Relaxed point defects in ZnCdSi2As4 (I-4)

Each is one defect in a periodic cell, named by the atoms that it adds and removes. Nearby atoms may have rearranged, and its site needn't be the most stable one. Unless it was free, the lattice is the bulk crystal's, which may come from another functional.

One interstitial H atom (As24Cd6HSi12Zn6, charge +1), loosely relaxed in r2SCAN+rVV10:
49
Lattice="2.866 -8.5979 -5.464 2.866 8.5979 -5.464 8.5979 -2.866 5.464" pbc="T T T"
Cd 5.791 -2.875 -8.193
Cd 5.654 2.887 -8.177
As 4.266 -4.435 -6.762
As 7.26 -1.283 -6.768
As 4.253 1.257 -6.766
Si 5.862 -5.641 -5.518
Zn 2.909 -2.835 -5.459
Zn 8.651 -2.844 -5.455
Si 5.768 0.002 -5.46
Zn 2.888 2.857 -5.474
Si 5.731 5.717 -5.466
H 4.209 -8.094 -5.02
As 7.051 1.5 -4.157
As 4.463 4.216 -4.164
As 12.71 -4.31 -4.102
As 7.084 -4.189 -4.129
As 4.48 -1.483 -4.148
As 10.214 -1.484 -4.147
As 4.656 -7.059 -4.017
Si 5.835 -8.634 -2.669
Cd 8.64 -5.732 -2.726
Si 5.752 -2.854 -2.732
Si 11.466 -2.869 -2.727
Cd 2.898 0.023 -2.741
Cd 8.615 -0.001 -2.729
Si 5.77 2.867 -2.748
As 1.393 -1.591 -1.351
As 10.091 -9.834 -1.333
As 7.146 -7.293 -1.273
As 4.368 -4.149 -1.33
As 10.112 -4.145 -1.298
As 7.125 -1.584 -1.305
As 4.418 1.58 -1.316
As 10.116 1.575 -1.309
As 7.123 4.15 -1.305
Zn 11.132 5.495 -0.249
Si 8.621 -8.585 0.021
Zn 5.734 -5.709 0.006
Si 8.613 -2.867 0
Zn 5.771 -0.012 0.005
Si 8.586 2.825 -0.011
As 9.904 -7.069 1.29
As 7.317 -4.351 1.304
As 4.163 -1.37 1.285
As 9.909 -1.372 1.302
As 7.325 1.345 1.321
Si 8.589 -5.74 2.706
Cd 5.733 -2.861 2.721
Si 8.651 -0.001 2.72

One interstitial H atom (As24Cd6HSi12Zn6, charge -1), loosely relaxed in r2SCAN+rVV10:
49
Lattice="2.866 -8.5979 -5.464 2.866 8.5979 -5.464 8.5979 -2.866 5.464" pbc="T T T"
Zn 5.726 0.018 -10.911
Si 8.583 0.015 -8.179
Cd 5.737 -2.812 -8.107
As 4.186 -4.448 -6.763
As 4.256 1.288 -6.755
As 7.288 -1.272 -6.697
Si 5.695 -5.713 -5.455
Zn 8.71 -2.947 -5.516
Si 5.746 0.014 -5.451
Zn 2.904 2.903 -5.495
Zn 8.586 2.887 -5.44
Si 5.698 5.749 -5.448
As 6.972 -4.175 -4.18
As 4.429 -7.21 -4.132
As 12.787 -4.146 -4.067
As 10.159 -1.475 -4.146
As 4.408 -1.442 -4.143
As 6.962 1.561 -4.137
As 4.427 4.27 -4.114
Cd 8.539 0.028 -2.78
Cd 2.841 -5.694 -2.728
Cd 8.53 -5.654 -2.724
Si 5.689 -2.831 -2.74
Si 11.45 -2.814 -2.718
Cd 2.799 0.073 -2.745
Si 5.746 2.949 -2.663
Cd 8.479 5.668 -2.633
As 10.158 1.525 -1.431
As 10.058 -9.914 -1.293
As 7.091 -7.293 -1.295
As 4.343 -4.121 -1.296
As 10.07 -4.104 -1.307
As 1.351 -1.564 -1.315
As 7.066 -1.547 -1.315
As 4.321 1.621 -1.313
As 7.214 3.969 -1.155
Si 8.589 -8.591 0
Zn 11.46 -5.693 -0.011
Si 8.566 -2.823 -0.002
Zn 5.661 0.014 -0.001
Si 8.972 2.522 0.365
H 9.904 1.705 1.238
As 9.88 -7.065 1.283
As 7.282 -4.306 1.318
As 4.131 -1.368 1.339
As 9.834 -1.293 1.28
As 7.185 1.361 1.364
Si 8.588 -5.703 2.689
Si 8.507 0.006 2.743

One interstitial H atom (As24Cd6HSi12Zn6, atomic moments summing to 0.6 μB), loosely relaxed in r2SCAN+rVV10:
49
Lattice="2.866 -8.5979 -5.464 2.866 8.5979 -5.464 8.5979 -2.866 5.464" pbc="T T T"
Si 8.587 0.018 -8.17
Cd 5.75 -2.835 -8.119
As 4.187 -4.439 -6.763
As 4.254 1.303 -6.755
As 7.256 -1.261 -6.715
Zn 2.873 -8.576 -5.451
Si 5.704 -5.708 -5.451
Zn 8.664 -2.931 -5.492
Zn 2.888 2.896 -5.496
Si 5.727 0.023 -5.436
Zn 8.585 2.89 -5.443
Si 5.706 5.748 -5.45
As 6.97 -4.174 -4.164
As 10.175 -1.495 -4.159
As 4.433 -7.208 -4.142
As 12.781 -4.121 -4.078
As 4.404 -1.451 -4.144
As 6.974 1.556 -4.141
As 4.428 4.264 -4.136
Cd 8.53 -0.003 -2.791
Cd 2.795 0.068 -2.753
Cd 2.85 -5.698 -2.731
Cd 8.534 -5.664 -2.723
Si 5.685 -2.827 -2.728
Si 11.443 -2.815 -2.684
Si 5.743 2.931 -2.659
Cd 8.493 5.676 -2.665
As 10.134 1.528 -1.444
As 10.05 -9.913 -1.298
As 7.094 -7.291 -1.288
As 4.344 -4.126 -1.296
As 10.063 -4.114 -1.3
As 1.354 -1.56 -1.314
As 7.064 -1.548 -1.308
As 4.313 1.613 -1.318
As 7.188 4.026 -1.178
Si 8.596 -8.585 0.011
Zn 11.456 -5.693 -0.008
Si 8.562 -2.829 0.002
Zn 5.669 0.018 -0.005
Si 9.005 2.511 0.395
As 9.891 -7.069 1.29
As 7.284 -4.318 1.316
As 4.13 -1.353 1.33
As 9.833 -1.294 1.274
H 9.94 1.707 1.255
As 7.195 1.363 1.357
Si 8.597 -5.705 2.693
Si 8.519 -0.004 2.755
